Relaxed surfaces of CuHg2InSe4 (I-42m)

Miller indices refer to the conventional cell with roughly a = 6.0 Å, c = 11.9 Å. A slab's termination, or an adsorbate's site, needn't be the most stable one. Unless it was free, the lattice is the bulk crystal's, which may come from another functional.

A (001) slab (3 Cu, 6 Hg, 3 In and 12 Se atoms), relaxed in r2SCAN+rVV10:
24
Lattice="5.9205 0 0 0 5.9205 0 0 0 32.4878" pbc="T T F"
Hg 0 2.96 8.464
Se 4.226 1.21 8.714
Se 1.694 4.711 8.714
Cu 0 0 10.031
In 2.96 2.96 10.267
Se 1.328 1.388 11.574
Se 4.593 4.533 11.574
Hg 2.96 0 13.161
Hg 0 2.96 13.272
Se 4.331 1.554 14.861
Se 1.59 4.366 14.861
In 0 0 16.244
Cu 2.96 2.96 16.244
Se 1.59 1.554 17.627
Se 4.331 4.366 17.627
Hg 0 2.96 19.216
Hg 2.96 0 19.327
Se 4.593 1.388 20.914
Se 1.328 4.533 20.914
In 2.96 2.96 22.221
Cu 0 0 22.456
Se 1.694 1.21 23.774
Se 4.226 4.711 23.774
Hg 0 2.96 24.024

A (001) slab (3 Cu, 6 Hg, 3 In and 12 Se atoms), relaxed in r2SCAN+rVV10 with the first 12 atoms held:
24
Lattice="5.9205 0 0 0 5.9205 0 0 0 31.1055" pbc="T T F"
Se 4.35 1.571 11.837
Se 1.571 4.35 11.837
In 0 0 13.219
Cu 2.96 2.96 13.219
Se 1.571 1.571 14.602
Se 4.35 4.35 14.602
Hg 2.96 0 16.244
Hg 0 2.96 16.244
Se 4.531 1.39 17.886
Se 1.39 4.531 17.886
Cu 0 0 19.269
In 2.96 2.96 19.269
In 2.96 2.96 6.461
Cu 0 0 8.315
Se 1.576 1.576 8.516
Se 4.344 4.344 8.516
Hg 2.96 0 10.189
Hg 0 2.96 10.189
Se 1.362 1.362 20.637
Se 4.558 4.558 20.637
Hg 2.96 0 22.317
Hg 0 2.96 22.317
Se 3.801 2.119 23.843
Se 2.119 3.801 23.843

A (101) slab (6 Cu, 12 Hg, 6 In and 24 Se atoms), relaxed in r2SCAN+rVV10:
48
Lattice="5.9205 0 0 0 13.4695 0 0 0 30.2937" pbc="T T F"
Se 1.079 4.694 7.564
Se 4.35 11.456 7.672
Cu 0.036 12.901 8.302
Se 1.72 0.8 8.91
Se 4.326 7.371 8.923
Hg 2.87 3.803 8.954
Hg 5.616 9.629 9.052
In 0.048 5.533 9.751
In 2.999 12.177 9.774
Se 4.542 3.495 10.761
Se 1.529 10.218 10.757
Hg 0.118 1.147 10.949
Hg 3.123 8.035 11.165
Se 1.592 5.974 11.829
Se 4.519 12.685 11.87
Cu 2.973 4.098 12.497
Cu 0.034 10.871 12.533
Se 1.497 2.278 13.033
Se 4.557 9.02 13.176
Hg 2.938 0.206 13.803
Hg 0.003 6.81 13.788
Se 4.331 4.763 14.368
Se 1.425 11.528 14.373
In 5.92 2.822 15.112
In 2.959 9.575 15.182
Se 4.385 0.869 15.92
Se 1.37 7.635 15.925
Hg 2.963 5.587 16.506
Hg 5.898 12.191 16.491
Se 1.597 3.377 17.118
Se 4.457 10.12 17.261
Cu 2.994 1.526 17.761
Cu 0.013 8.3 17.796
Se 1.558 13.182 18.423
Se 4.553 6.423 18.465
Hg 0.163 4.362 19.129
Hg 3.078 11.251 19.345
Se 4.489 2.179 19.537
Se 1.582 8.902 19.533
In 0.038 0.22 20.52
In 3.008 6.864 20.543
Hg 2.656 2.768 21.242
Hg 5.83 8.594 21.339
Se 1.366 5.027 21.371
Se 4.68 11.597 21.384
Cu 2.996 12.966 21.992
Se 1.39 0.942 22.622
Se 4.039 7.703 22.73

A (110) slab (3 Cu, 6 Hg, 3 In and 12 Se atoms), relaxed in r2SCAN+rVV10 with the first 8 atoms held:
24
Lattice="7.3566 0 0 -2.5919 6.8849 0 0 0 24.934" pbc="T T F"
In 0 0 11.356
Se 0.127 2.613 11.356
Cu 2.382 3.442 11.356
Se 2.364 5.845 11.356
Se 3.519 2.656 13.322
Hg 3.678 0 13.45
Hg -1.296 3.442 13.45
Se -1.455 6.098 13.578
Se -0.03 2.423 6.944
Se 2.487 6.059 6.944
Cu 7.028 0.228 7.735
In 2.084 3.649 7.713
Hg -1.202 3.368 9.114
Hg 1.189 6.823 9.114
Se -1.393 6.055 9.191
Se 3.614 2.59 9.481
Se 0.004 2.338 15.524
Se 2.578 6.057 15.524
In 2.385 3.441 15.559
Cu -2.438 6.778 15.7
Hg 3.287 0.08 17.053
Hg 5.848 3.781 17.053
Se 3.536 2.644 17.718
Se -1.586 6.188 17.837

A (102) slab (5 Cu, 10 Hg, 5 In and 20 Se atoms), relaxed in r2SCAN+rVV10:
40
Lattice="5.9205 0 0 0 16.9288 0 0 0 23.1136" pbc="T T F"
Se 1.558 12.49 6.987
Se 1.578 4.091 7.148
Se 1.384 8.579 7.183
Se 1.356 16.874 7.216
Cu 2.514 10.535 7.808
Hg 2.679 14.634 7.791
Hg 2.601 6.428 7.853
In 2.661 1.933 8.023
Se 4.427 10.61 9.202
Hg 0.26 12.686 9.229
Hg 0.051 4.238 9.345
Cu 0.248 16.885 9.333
In 0.07 8.541 9.413
Se 4.68 14.958 9.456
Se 4.687 1.899 9.566
Se 4.477 6.39 9.657
Hg 2.995 10.661 11.395
Se 1.468 16.897 11.437
Se 1.615 8.378 11.543
Se 1.615 4.41 11.571
Cu 2.98 6.394 11.557
In 3.138 14.858 11.557
Hg 2.995 2.127 11.718
Se 1.468 12.819 11.676
Se 4.477 6.398 13.456
Se 4.687 10.888 13.548
In 0.07 4.246 13.701
Se 4.68 14.759 13.657
Hg 0.051 8.55 13.768
Cu 0.248 12.831 13.78
Hg 0.26 0.102 13.885
Se 4.427 2.178 13.912
In 2.661 10.855 15.09
Cu 2.514 2.253 15.305
Hg 2.601 6.359 15.26
Hg 2.679 15.082 15.323
Se 1.384 4.208 15.93
Se 1.356 12.843 15.898
Se 1.578 8.696 15.966
Se 1.558 0.298 16.126
